Relaxed point defects in AgBa2TaO5 (Cmcm)

Each is one defect in a periodic cell, named by the atoms that it adds and removes. Nearby atoms may have rearranged, and its site needn't be the most stable one. Unless it was free, the lattice is the bulk crystal's, which may come from another functional.

One O vacancy (Ag8Ba16O39Ta8, charge +2), loosely relaxed in r2SCAN:
71
Lattice="0 8.0555 -7.8445 0 8.0555 7.8445 9.2436 0 -7.8445" pbc="T T T"
O 9.219 10.116 -12.019
Ta 9.241 4.03 -11.764
O 9.227 5.996 -11.503
O 6.518 8.043 -11.435
Ba 6.955 10.157 -9.854
O 9.191 3.749 -9.804
Ba 7.026 5.965 -9.832
O 4.141 7.947 -9.697
O 9.21 5.991 -8.083
O 4.404 9.981 -7.968
O 6.592 8.059 -7.864
O 7.283 12.161 -7.851
O 7.279 3.942 -7.796
Ag 0.07 8.056 -7.841
Ta 4.757 8.061 -7.848
Ag 4.628 12.059 -7.794
O 4.4 6.141 -7.733
O 9.224 10.121 -7.6
O 4.181 8.183 -5.992
Ba 6.996 1.991 -5.886
Ba 7.035 10.131 -5.856
O 9.242 12.363 -5.881
Ba 2.332 5.975 -5.796
Ba 6.962 5.971 -5.836
Ba 2.281 10.157 -5.804
Ba 6.896 14.118 -5.846
O 4.615 6.072 -4.2
O 6.524 8.08 -4.21
Ta 4.578 8.034 -3.956
O 4.591 14.158 -4.03
Ta 4.577 0.023 -3.882
O 1.979 4.043 -3.899
Ag 4.643 4.029 -3.926
O 7.264 4.026 -3.94
Ag 0.024 8.054 -3.945
Ta 0.002 12.084 -3.921
O 1.989 12.079 -3.909
Ag 4.647 12.083 -3.915
O 7.251 12.08 -3.946
O 2.601 8.028 -3.807
O 4.572 10.008 -3.792
O 4.591 1.986 -3.656
O 9.207 5.996 -3.668
Ba 2.319 2.087 -2.042
O 4.743 7.822 -1.995
Ba 6.885 10.059 -1.994
O 0.012 11.821 -1.959
Ba 2.282 14.008 -2.036
Ba 2.3 6.063 -1.933
Ba 6.991 6.055 -1.949
Ba 2.382 10.055 -1.938
O 0.117 14.091 -0.251
O 4.694 10.021 -0.226
Ta 0.026 4.015 0.002
O 1.994 4.06 -0.049
Ag 0.057 8.056 0.004
O 2.728 8.051 0.02
Ta 4.701 8.055 0.005
O 6.708 8.062 -0.021
Ta 0.03 12.099 0.002
O 2 12.054 0.009
Ag 4.622 12.111 -0.048
O 4.71 6.086 0.235
O 0.129 2.02 0.255
Ba 2.388 6.041 1.948
Ba 2.306 10.063 1.938
O 0.049 4.294 1.961
O 4.786 8.276 1.999
O 0.011 10.119 3.665
O 2.605 8.071 3.763
Ag 0.032 8.059 3.953

One Ag vacancy (Ag7Ba16O40Ta8, charge -1), loosely relaxed in r2SCAN:
71
Lattice="0 8.0555 -7.8445 0 8.0555 7.8445 9.2436 0 -7.8445" pbc="T T T"
O 6.606 8.079 -11.743
Ag 9.242 8.074 -11.711
O 9.231 5.997 -11.471
O 9.218 3.707 -9.81
Ba 6.977 6.044 -9.795
O 4.599 7.703 -9.809
Ba 6.866 10.09 -9.804
O 9.219 11.686 -9.816
O 9.231 6.022 -8.182
O 4.578 10.019 -8.165
O 9.23 13.99 -8.176
O 6.588 8.064 -7.869
Ta 9.242 12.108 -7.858
Ag 4.62 4.028 -7.844
O 7.248 4.048 -7.829
Ta 9.242 4.004 -7.832
O 2.634 8.048 -7.819
Ta 4.608 8.054 -7.848
Ag 9.242 8.055 -7.847
O 7.248 12.051 -7.816
O 4.609 6.092 -7.522
Ba 7.048 1.955 -5.939
Ba 6.884 6.024 -5.885
Ba 2.304 6.058 -5.9
O 4.649 8.403 -5.884
Ba 2.215 10.029 -5.932
Ba 6.993 10.057 -5.897
Ba 6.952 14.131 -5.9
O 4.606 6.095 -4.265
O 0.013 10.123 -4.279
O 4.66 14.151 -4.267
Ag 9.241 8.036 -3.98
O 2.634 8.065 -3.952
O 1.98 4.032 -3.894
Ag 4.619 4.027 -3.924
O 7.262 4.017 -3.948
O 6.606 8.045 -3.9
Ta 4.62 8.055 -3.923
O 1.981 12.093 -3.895
Ag 4.621 12.084 -3.925
O 7.26 12.079 -3.945
Ta 9.242 12.083 -3.925
O 4.582 1.96 -3.581
O 9.228 5.989 -3.565
O 4.634 10.016 -3.584
Ba 2.25 6.059 -1.951
O 4.592 7.707 -1.964
Ba 2.36 10.08 -1.964
Ba 2.294 1.975 -1.947
Ba 7.029 6.09 -1.914
Ba 6.931 10.044 -1.949
Ba 2.194 14.158 -1.912
O 4.631 10.019 -0.323
Ag 4.62 4.027 0
O 1.992 4.062 -0.034
O 2.653 8.046 0.027
Ta 4.633 8.057 -0.002
O 6.607 8.061 -0.024
O 1.992 12.06 -0.02
O 0.015 2.122 0.332
O 4.662 6.092 0.32
O 0.009 10.088 0.333
Ba 2.261 10.071 1.95
O 0.022 4.427 1.97
Ba 2.371 6.016 1.96
O 4.641 8.406 1.962
O 0.022 12.4 1.964
O 0.009 10.113 3.627
Ta 0 4.029 3.921
O 2.634 8.032 3.895
Ta 4.62 8.056 3.921

One Ba vacancy (Ag8Ba15O40Ta8, charge -2), loosely relaxed in r2SCAN:
71
Lattice="0 8.0555 -7.8445 0 8.0555 7.8445 9.2436 0 -7.8445" pbc="T T T"
O 9.128 10.13 -11.904
O 6.605 8.059 -11.799
O 9.236 6.016 -11.508
O 9.143 3.774 -9.836
Ba 6.983 6.032 -9.793
O 4.656 7.674 -9.829
Ba 6.914 10.07 -9.831
O 9.137 11.833 -9.787
O 4.671 9.995 -8.214
O 9.195 6.01 -8.134
O 9.237 14.073 -8.109
O 2.683 7.98 -7.95
O 6.632 8.052 -7.923
Ag 4.613 12.05 -7.85
O 7.235 4.066 -7.812
Ag 0.056 8.076 -7.811
Ta 4.628 8.065 -7.843
O 7.258 12.075 -7.762
O 9.128 2.074 -7.722
O 4.658 6.078 -7.536
Ba 6.974 1.99 -5.888
Ba 2.361 6.146 -5.887
Ba 6.884 6.051 -5.893
O 4.723 8.312 -5.887
Ba 6.96 10.061 -5.892
Ba 6.909 14.104 -5.892
O 4.64 14.124 -4.263
O 4.659 6.08 -4.246
O 7.234 4.067 -3.968
Ag 0.057 8.076 -3.963
O 7.26 12.074 -4.016
Ta 0.011 4.037 -3.935
O 1.986 4.03 -3.891
Ag 4.601 4.019 -3.901
Ta 4.624 8.067 -3.933
O 6.628 8.054 -3.85
Ag 4.613 12.051 -3.925
Ta 4.613 16.098 -3.919
O 2.68 7.981 -3.826
O 1.941 12.155 -3.785
O 4.599 1.946 -3.588
O 9.189 6.011 -3.641
O 4.669 9.998 -3.552
Ba 2.337 10.087 -2.12
Ba 6.983 6.036 -1.978
Ba 2.244 6.06 -1.955
Ba 2.241 14.115 -1.98
O 4.653 7.676 -1.947
Ba 6.913 10.071 -1.942
Ba 2.338 2.031 -1.81
O 4.598 10.002 -0.329
O 1.943 4.101 -0.148
Ta -0.001 4.014 0.007
O 2.636 8.019 0.032
Ta 4.614 8.042 -0.012
Ag 0.013 8.064 0.039
O 6.605 8.06 0.025
Ta 0.01 12.093 0.001
O 1.984 12.086 -0.047
Ag 4.6 12.074 -0.025
O 4.636 6.068 0.325
O 0.01 10.133 0.322
O 0.019 4.328 1.956
Ba 2.405 5.885 1.955
O 4.63 8.406 1.958
Ba 2.289 10.061 1.955
O 0.066 12.452 1.956
O 0.011 10.132 3.577
Ta 0 4.015 3.904
O 2.636 8.019 3.887
Ag 0.012 8.064 3.865

One Ta vacancy (Ag8Ba16O40Ta7, charge -5), loosely relaxed in r2SCAN:
71
Lattice="0 8.0555 -7.8445 0 8.0555 7.8445 9.2436 0 -7.8445" pbc="T T T"
O 9.238 10.071 -12.043
O 6.567 8.038 -11.724
Ta 9.223 12.08 -11.721
Ba 6.873 10.011 -9.868
O 4.577 7.659 -9.816
O 9.206 11.485 -9.74
Ba 7.254 5.927 -9.614
O 9.213 13.955 -8.442
O 4.806 9.967 -8.218
O 6.791 4.025 -7.851
O 9.228 6.282 -7.922
O 6.598 7.938 -7.867
Ag 4.686 12.089 -7.859
Ta 4.622 8.057 -7.846
O 2.645 8.179 -7.828
O 7.259 12.068 -7.8
O 4.439 6.147 -7.473
Ba 7.259 2.124 -6.097
Ba 1.989 10.188 -6.077
Ba 7.095 5.919 -6.045
O 4.666 8.456 -5.877
Ba 6.91 10.062 -5.881
Ba 2.373 6.108 -5.83
Ba 6.905 14.169 -5.831
O 9.232 4.197 -5.743
O 4.715 6.11 -4.267
O 4.567 14.139 -4.296
O 2.013 4.042 -4.07
O 7.27 12.092 -4.108
O 2.676 8.075 -3.968
Ag 4.621 4.03 -3.923
Ag 0 8.057 -3.927
Ta 4.654 8.072 -3.923
O 6.644 8.089 -3.875
Ag 4.622 12.085 -3.924
O 7.229 4.021 -3.782
O 0.005 6.043 -3.653
O 1.973 12.081 -3.745
O 4.528 1.95 -3.58
O 9.218 5.971 -3.571
O 4.675 10.032 -3.551
O 0.01 3.865 -2.108
Ba 6.861 6.056 -1.967
O 4.57 7.687 -1.971
Ba 2.335 10.006 -2.021
Ba 2.333 14.106 -1.966
Ba 2.145 2.145 -1.809
Ba 7.119 10.219 -1.848
Ba 1.986 5.934 -1.747
O 4.341 9.969 -0.312
Ag 9.231 7.872 -0.202
O 6.59 8.248 -0.075
O 2.453 4.031 0.001
Ta 4.622 8.057 -0.002
Ta 0 12.086 -0.003
O 1.985 12.103 -0.048
Ag 4.558 12.082 0.006
O 0.015 1.779 0.069
O 2.652 7.87 0.07
Ag 0.012 8.245 0.194
O 4.901 6.145 0.31
O 0.029 10.217 0.593
Ba 2.127 5.897 1.837
O 0.037 12.687 1.889
O 4.672 8.429 1.968
Ba 2.381 10.059 1.964
O 0.025 10.144 3.565
O 2.599 8.025 3.872
Ta 4.59 8.044 3.918
Ag 0 8.057 3.919
Ta 0.02 12.089 3.87

One Ta vacancy (Ag8Ba16O40Ta7, charge -4, atomic moments summing to 1 μB), relaxed in r2SCAN:
71
Lattice="0 8.0555 -7.8445 0 8.0555 7.8445 9.2436 0 -7.8445" pbc="T T T"
O 9.233 10.076 -12.031
O 6.575 8.035 -11.717
Ta 9.223 12.083 -11.741
Ba 6.884 10.009 -9.872
O 4.571 7.684 -9.813
O 9.216 11.519 -9.74
Ba 7.241 5.945 -9.636
O 9.205 13.961 -8.409
O 4.769 9.988 -8.185
O 9.226 6.266 -7.939
O 6.594 7.957 -7.872
Ag 4.768 12.084 -7.853
O 6.646 4.031 -7.843
Ta 4.622 8.056 -7.847
O 2.65 8.156 -7.821
O 7.233 12.052 -7.813
O 4.476 6.123 -7.509
Ba 7.246 2.115 -6.077
Ba 2 10.171 -6.06
Ba 7.085 5.929 -6.028
O 4.673 8.429 -5.881
Ba 6.935 10.045 -5.858
O 9.232 4.206 -5.762
Ba 2.358 6.107 -5.821
Ba 6.918 14.171 -5.818
O 4.702 6.109 -4.26
O 4.573 14.141 -4.284
O 2.009 4.035 -4.063
O 7.271 12.093 -4.094
O 2.668 8.08 -3.976
Ag 4.622 4.03 -3.924
Ag 0 8.058 -3.925
Ta 4.646 8.07 -3.922
O 6.639 8.087 -3.871
Ag 4.622 12.085 -3.924
O 7.234 4.025 -3.785
O 1.972 12.079 -3.757
O 0.011 6.04 -3.665
O 4.541 1.951 -3.588
O 9.224 5.977 -3.58
O 4.67 10.03 -3.565
O 0.009 3.855 -2.088
Ba 6.88 6.073 -1.985
O 4.558 7.698 -1.968
Ba 2.325 9.999 -2.033
Ba 2.307 14.128 -1.994
Ba 7.106 10.213 -1.862
Ba 2.158 2.131 -1.821
Ba 1.997 5.947 -1.771
O 4.33 9.99 -0.298
Ag 9.23 7.884 -0.182
O 6.582 8.257 -0.084
O 2.59 4.029 -0.007
Ta 4.622 8.059 -0.003
Ta 0.002 12.086 -0.003
O 2.015 12.119 -0.038
Ag 4.473 12.088 0.002
O 0.015 1.795 0.087
O 2.661 7.862 0.079
Ag 0.014 8.232 0.175
O 4.913 6.131 0.296
O 0.04 10.211 0.558
Ba 2.137 5.903 1.854
O 0.029 12.652 1.89
O 4.686 8.419 1.964
Ba 2.362 10.042 1.982
O 0.018 10.138 3.575
O 2.605 8.028 3.866
Ta 4.597 8.045 3.917
Ag 0 8.057 3.919
Ta 0.019 12.088 3.89

One interstitial O atom (Ag8Ba16O41Ta8, charge -2), loosely relaxed in r2SCAN:
73
Lattice="0 8.0555 -7.8445 0 8.0555 7.8445 9.2436 0 -7.8445" pbc="T T T"
Ag 9.231 8.071 -15.647
O 6.632 8.078 -11.774
Ag 9.233 8.072 -11.831
O 9.203 6.01 -11.458
O 9.23 3.715 -9.821
Ba 6.985 6.074 -9.798
O 4.616 7.737 -9.836
Ba 6.939 10.095 -9.826
O 9.238 11.775 -9.819
O 9.216 14.066 -8.169
O 4.641 10.037 -8.148
O 7.285 4.077 -7.908
Ta 4.637 8.083 -7.889
O 6.623 8.084 -7.884
O 4.631 6.125 -7.788
O 2.65 8.103 -7.847
O 7.285 12.073 -7.794
Ba 6.731 2.189 -5.902
O 4.628 3.851 -5.897
O 9.23 4.41 -5.897
Ba 2.656 5.838 -5.898
Ba 6.63 5.855 -5.9
O 4.66 8.247 -5.896
Ba 2.266 10.045 -5.898
Ba 7.028 10.027 -5.9
Ba 6.909 14.122 -5.902
O 4.657 14.164 -4.257
O 0.037 10.153 -4.235
O 4.658 6.125 -4.008
O 2.651 8.08 -3.955
O 7.281 12.063 -4.009
Ta 4.648 0.02 -3.924
Ta 0.023 4.052 -3.943
O 7.288 4.062 -3.889
Ta 4.635 8.083 -3.904
O 6.622 8.102 -3.906
O 2.004 12.103 -3.946
O 1.994 4.081 -3.833
Ag 4.637 12.13 -3.749
Ag 4.637 4.041 -3.605
O 4.618 10.035 -3.633
O 4.64 1.931 -3.49
Ba 2.339 2.032 -1.982
Ba 2.286 6.088 -1.994
Ba 6.986 6.075 -1.992
O 4.603 7.732 -1.959
Ba 2.334 10.084 -1.969
Ba 6.938 10.092 -1.971
Ba 2.289 14.141 -1.942
O 4.651 9.984 -0.461
O 0.054 6.013 -0.344
Ag 4.645 12.096 -0.344
Ag 4.641 4.074 -0.189
O 1.997 12.126 -0.113
O 2 4.024 -0.007
Ta 0.014 4.053 -0.007
Ag 0.053 8.069 0.023
O 2.66 8.083 0.031
Ta 4.644 8.077 -0.027
O 6.627 8.065 -0.03
Ta 0.028 12.106 -0.007
O 0.004 2.095 0.285
O 4.64 6.108 0.3
O 0.038 10.142 0.276
Ba 2.389 6.054 1.944
O 4.666 8.426 1.946
Ba 2.534 10.237 1.942
O 0.118 12.448 1.948
O 0.054 10.144 3.608
Ta 0.015 4.057 3.902
Ag 0.05 8.07 3.868
O 2.665 8.071 3.864
O 0.04 6.017 4.25

One interstitial O atom (Ag8Ba16O41Ta8, charge -1, atomic moments summing to 0.9 μB), loosely relaxed in r2SCAN:
73
Lattice="0 8.0555 -7.8445 0 8.0555 7.8445 9.2436 0 -7.8445" pbc="T T T"
Ag 9.241 8.069 -15.655
O 6.624 8.086 -11.774
Ag 9.24 8.07 -11.825
O 9.221 6.011 -11.462
O 9.234 3.715 -9.821
Ba 6.993 6.075 -9.807
O 4.609 7.763 -9.836
Ba 6.943 10.092 -9.818
O 9.234 11.776 -9.818
O 9.23 14.067 -8.165
O 4.634 10.041 -8.137
O 7.274 4.064 -7.905
Ta 4.64 8.085 -7.885
O 6.623 8.085 -7.889
O 4.648 6.107 -7.767
O 2.658 8.08 -7.83
O 7.289 12.08 -7.794
Ba 6.831 2.127 -5.9
O 4.64 3.868 -5.899
O 9.219 4.392 -5.897
Ba 2.582 5.905 -5.896
Ba 6.71 5.917 -5.898
O 4.672 8.251 -5.897
Ba 7.034 10.036 -5.899
Ba 2.262 10.054 -5.897
Ba 6.928 14.116 -5.898
O 0.019 10.146 -4.235
O 4.658 14.164 -4.248
O 4.659 6.108 -4.037
O 2.656 8.07 -3.968
O 7.291 12.073 -4.003
Ta 4.642 0.019 -3.931
Ta 0.03 4.05 -3.941
O 7.275 4.058 -3.891
Ta 4.639 8.083 -3.907
O 6.621 8.095 -3.9
O 1.996 12.099 -3.937
Ag 4.639 12.115 -3.852
O 2.009 4.076 -3.833
Ag 4.638 4.036 -3.706
O 4.62 10.039 -3.648
O 4.631 1.958 -3.527
Ba 2.329 2.022 -1.974
Ba 2.272 6.09 -1.982
Ba 6.997 6.076 -1.985
O 4.6 7.756 -1.96
Ba 2.325 10.078 -1.977
Ba 6.942 10.093 -1.975
Ba 2.275 14.146 -1.962
O 4.637 10.01 -0.42
O 0.033 6.012 -0.33
Ag 4.636 12.09 -0.248
Ag 4.64 4.061 -0.093
O 2.009 12.124 -0.114
O 1.994 4.032 -0.014
Ta 0.009 4.05 -0.01
Ag 0.04 8.068 0.025
O 2.659 8.079 0.037
Ta 4.64 8.075 -0.02
O 6.621 8.078 -0.027
Ta 0.03 12.105 -0.008
O 0.007 2.089 0.282
O 4.647 6.109 0.291
O 0.05 10.141 0.277
Ba 2.368 6.048 1.946
O 4.668 8.435 1.947
Ba 2.449 10.185 1.944
O 0.132 12.441 1.948
O 0.061 10.142 3.605
Ta 0.01 4.053 3.906
Ag 0.042 8.07 3.868
O 2.662 8.072 3.857
O 0.028 6.015 4.234

One interstitial Ag atom (Ag9Ba16O40Ta8, charge +1), loosely relaxed in r2SCAN:
73
Lattice="0 8.0555 -7.8445 0 8.0555 7.8445 9.2436 0 -7.8445" pbc="T T T"
Ag 9.221 9.251 -13.724
O 6.537 8.105 -11.855
Ta 9.236 12.073 -11.753
Ag 9.229 7.974 -11.368
O 9.217 5.963 -11.329
O 9.23 3.723 -9.813
Ba 6.928 6.002 -9.789
O 4.613 7.75 -9.81
Ba 6.902 10.073 -9.845
O 9.228 11.791 -9.805
O 9.216 14.024 -8.283
O 4.641 10.028 -8.091
O 9.225 5.947 -7.994
Ta 9.237 4.017 -7.862
Ta 4.659 8.044 -7.857
O 6.649 8.044 -7.918
Ag 9.232 8.063 -7.894
O 7.256 3.993 -7.825
O 2.691 8.083 -7.752
O 7.247 12.084 -7.823
Ta 9.23 12.091 -7.839
O 4.668 6.084 -7.591
O 9.239 10.142 -7.544
Ba 6.421 2.198 -5.885
Ba 2.337 6.092 -5.887
Ba 6.927 6.056 -5.886
O 4.788 8.327 -5.886
Ba 7.02 10.061 -5.886
Ba 2.79 10.254 -5.888
O 9.229 12.514 -5.886
Ba 6.891 14.158 -5.885
O 4.662 6.082 -4.194
O 9.239 10.138 -4.245
O 4.592 14.141 -4.202
O 7.255 3.993 -3.952
O 2.686 8.085 -4.025
O 1.967 4.042 -3.944
Ta 4.656 8.042 -3.917
O 6.644 8.042 -3.851
Ag 9.234 8.062 -3.893
O 0.012 9.998 -3.866
O 1.977 12.068 -3.918
O 7.246 12.082 -3.949
Ta 9.228 12.088 -3.931
Ag 4.515 4.053 -3.805
O 9.222 5.949 -3.783
Ag 4.703 12.107 -3.812
O 4.559 1.972 -3.674
O 4.636 10.026 -3.672
Ba 6.929 6.002 -1.984
O 4.602 7.75 -1.964
Ba 2.317 10.064 -1.994
Ba 2.279 14.074 -1.978
Ba 2.318 2.003 -1.928
Ba 2.285 6.016 -1.946
Ba 6.901 10.071 -1.933
Ag 9.223 7.976 -0.388
O 4.558 10.03 -0.244
O 0.013 1.942 -0.052
Ag 4.705 4.054 -0.117
O 2.571 8.026 -0.06
Ag 4.514 12.11 -0.122
O 1.979 4.011 -0.013
Ta 4.559 8.042 -0.012
O 1.969 12.103 0.015
O 6.531 8.103 0.075
O 4.589 6.088 0.262
O 0.019 4.001 1.958
Ba 2.315 6.041 1.958
O 4.439 8.333 1.958
Ba 2.202 10.061 1.955
Ta 4.564 8.04 3.927
O 2.576 8.025 3.979

One interstitial Ba atom (Ag8Ba17O40Ta8, charge +2), loosely relaxed in r2SCAN:
73
Lattice="0 8.0555 -7.8445 0 8.0555 7.8445 9.2436 0 -7.8445" pbc="T T T"
O 6.653 8.079 -11.675
O 9.054 3.832 -9.785
Ba 6.983 6.056 -9.849
O 4.54 7.801 -9.822
Ba 6.915 10.1 -9.796
O 9.056 11.882 -9.831
O 9.143 5.961 -7.965
Ag 9.218 8.05 -7.955
O 6.669 8.055 -7.981
O 4.64 10.005 -7.98
Ta 4.688 8 -7.857
O 2.724 7.979 -7.704
O 7.3 12.089 -7.715
O 4.779 5.979 -7.634
O 7.352 3.787 -7.469
Ba 7.709 1.519 -5.885
Ba 5.171 3.481 -5.89
Ba 2.343 6.038 -5.888
Ba 7.175 6.222 -5.882
O 4.866 8.149 -5.885
Ba 2.506 10.085 -5.885
Ba 6.947 10.075 -5.887
Ba 6.917 14.039 -5.884
O 7.355 3.781 -4.304
O 4.703 14.215 -4.238
O 4.787 5.975 -4.136
O 2.725 7.97 -4.067
O 7.298 12.084 -4.059
O 0.303 10.049 -4.007
Ta 4.676 0.092 -3.942
Ta 0.027 4.029 -3.905
Ta 4.689 7.996 -3.914
Ta 0.066 12.048 -3.937
O 2.032 4.02 -3.808
O 9.141 5.957 -3.797
Ag 9.217 8.047 -3.811
O 6.669 8.058 -3.788
O 4.635 10 -3.79
Ag 4.649 12.124 -3.847
O 0.007 5.986 -3.664
Ag 0.15 8.02 -3.669
O 2.038 12.169 -3.734
O 4.624 2.053 -3.539
Ag 4.408 4.168 -3.02
Ba 2.212 14.217 -2.055
Ba 2.32 10.029 -2.006
Ba 6.917 10.099 -1.974
Ba 2.32 1.974 -1.924
Ba 6.981 6.056 -1.919
Ba 2.212 6.161 -1.873
O 4.541 7.797 -1.949
Ag 4.407 12.228 -0.914
O 4.626 10.111 -0.396
O 0.012 14.044 -0.265
O 2.036 4.111 -0.195
Ag 4.649 4.074 -0.078
O 6.653 8.08 -0.095
O 2.035 12.075 -0.119
Ta 0.065 3.995 0.011
Ta 4.677 8.151 0.014
Ta 0.029 12.087 -0.023
O 0.292 1.997 0.072
O 2.703 8.069 0.148
O 0.025 10.107 0.152
O 4.701 6.164 0.311
O 0.386 4.084 1.958
Ba 2.45 5.989 1.957
O 4.837 8.673 1.959
Ba 2.014 9.934 1.958
O 0.177 12.289 1.958
O 2.703 8.066 3.77
O 0.025 10.103 3.759
Ag 0.147 8.022 7.579

One interstitial Ba atom (Ag8Ba17O40Ta8, charge +1, atomic moments summing to 0.6 μB), loosely relaxed in r2SCAN:
73
Lattice="0 8.0555 -7.8445 0 8.0555 7.8445 9.2436 0 -7.8445" pbc="T T T"
O 6.66 8.06 -11.702
Ba 6.98 6.053 -9.858
O 9.142 3.784 -9.795
O 4.584 7.809 -9.825
Ba 6.867 10.118 -9.79
O 9.106 11.831 -9.826
O 9.154 5.966 -8.041
O 6.669 8.038 -7.953
Ag 9.229 8.053 -7.985
O 4.64 9.979 -7.953
Ta 4.684 8.006 -7.851
O 2.709 7.97 -7.763
O 7.306 12.089 -7.725
O 4.761 5.98 -7.601
O 7.329 3.833 -7.508
Ba 7.601 1.574 -5.912
Ba 2.279 6.071 -5.9
Ba 7.243 6.233 -5.902
O 4.8 8.232 -5.89
Ba 2.512 10.092 -5.9
Ba 6.915 10.09 -5.89
Ba 6.918 14.038 -5.876
Ba 5.066 3.651 -5.737
O 7.321 3.829 -4.257
O 4.768 5.99 -4.347
O 4.698 14.18 -4.213
O 0.257 10.059 -4.086
Ta 4.678 0.087 -3.956
O 2.716 7.97 -4.019
O 7.309 12.085 -4.027
Ta 0.045 4.014 -3.918
O 2.046 3.992 -3.916
Ta 4.689 7.939 -3.936
Ta 0.055 12.047 -3.937
O 6.669 8.038 -3.84
Ag 9.24 8.051 -3.772
O 2.028 12.144 -3.792
Ag 4.656 12.098 -3.819
O 0.035 5.977 -3.656
O 9.174 5.96 -3.729
Ag 0.121 8.027 -3.724
O 4.642 9.983 -3.745
O 4.63 2.023 -3.631
Ag 4.483 4.263 -2.842
Ba 2.25 14.192 -2.052
O 4.597 7.691 -1.964
Ba 2.345 10.014 -2.025
Ba 6.909 10.078 -1.997
Ba 2.398 2.021 -1.922
Ba 2.216 6.131 -1.873
Ba 7.017 6.06 -1.912
Ag 4.462 12.199 -0.844
O 4.638 10.088 -0.402
O 0.048 14.032 -0.26
O 2.029 4.1 -0.086
Ag 4.661 4.104 -0.128
O 6.666 8.081 -0.102
O 2.041 12.049 -0.07
Ta 0.057 3.993 0.009
Ta 4.679 8.113 0.005
Ta 0.031 12.071 -0.018
O 0.26 2.009 0.135
O 2.693 8.069 0.077
O 0.015 10.096 0.187
O 4.702 6.198 0.438
O 4.808 8.617 1.943
O 0.283 4.192 1.963
Ba 2.464 5.984 1.962
Ba 2.038 9.92 1.951
O 0.128 12.308 1.954
O 0.01 10.094 3.716
O 2.697 8.042 3.794
Ag 0.142 8.033 7.603

One interstitial Ta atom (Ag8Ba16O40Ta9, charge +5), loosely relaxed in r2SCAN:
73
Lattice="0 8.0555 -7.8445 0 8.0555 7.8445 9.2436 0 -7.8445" pbc="T T T"
O 6.467 8.033 -11.617
O 9.194 5.992 -11.464
O 9.022 11.678 -9.96
Ba 6.887 6.08 -9.876
O 9.135 3.747 -9.787
O 4.424 7.769 -9.783
Ba 6.836 10.016 -9.834
O 9.12 14.039 -8.321
O 9.11 6.035 -8.069
O 4.583 9.988 -7.969
Ag 0.183 7.966 -7.881
O 6.601 8.042 -7.947
Ag 9.108 8.105 -7.905
O 7.219 12.093 -7.869
Ta 9.173 12.105 -7.884
Ta 4.629 8.016 -7.85
O 2.657 7.956 -7.672
O 9.226 10.141 -7.67
O 4.753 5.982 -7.618
O 7.557 3.576 -7.398
O 7.139 0.883 -6.612
Ta 8.33 2.2 -6.141
Ba 5.254 2.913 -5.895
Ba 2.48 5.992 -5.893
Ba 6.987 6.164 -5.941
Ba 2.711 10.1 -5.871
Ba 6.887 10.132 -5.914
O 4.764 8.102 -5.843
Ba 6.949 14.261 -5.808
O 7.503 3.384 -4.661
O 0.321 9.942 -4.615
O 9.141 10.144 -4.173
O 4.558 14.169 -4.194
Ag 0.046 7.976 -4.074
O 6.741 8.036 -3.951
Ta 0.105 12.105 -3.956
O 7.233 12.132 -3.967
Ta 9.193 12.097 -3.97
O 1.95 3.995 -3.931
O 4.752 6.025 -3.913
Ag 9.194 8.027 -3.918
Ta 4.762 8.058 -3.871
O 9.001 5.877 -3.834
O 2.803 8.065 -3.844
O 1.989 12.108 -3.794
Ag 4.679 12.126 -3.753
O 4.743 10.027 -3.75
O 4.498 1.994 -3.527
Ag 4.417 4.09 -3.237
Ba 2.22 6.135 -2.174
Ba 6.899 6.002 -1.964
Ba 2.211 10.058 -2.017
Ba 6.931 10.099 -2.014
Ba 2.212 14.197 -1.974
Ba 2.279 1.934 -1.948
O 5.029 7.934 -1.85
Ag 4.376 12.193 -0.714
O 4.498 10.061 -0.36
O 2.131 4.225 -0.254
Ag 4.713 4.113 -0.153
O 1.919 12.128 -0.157
Ta 0.249 4.21 -0.115
O 2.589 7.941 -0.147
Ta 4.412 8.122 -0.001
O 0.443 2.016 0.301
O 4.902 6.263 0.263
O 0.423 4.142 1.873
O 4.457 8.453 1.945
O 0.018 12.39 1.904
Ba 2.484 6.017 1.996
Ba 1.911 9.979 2.003
O 2.519 8.03 3.873
Ta 4.547 8.067 3.957
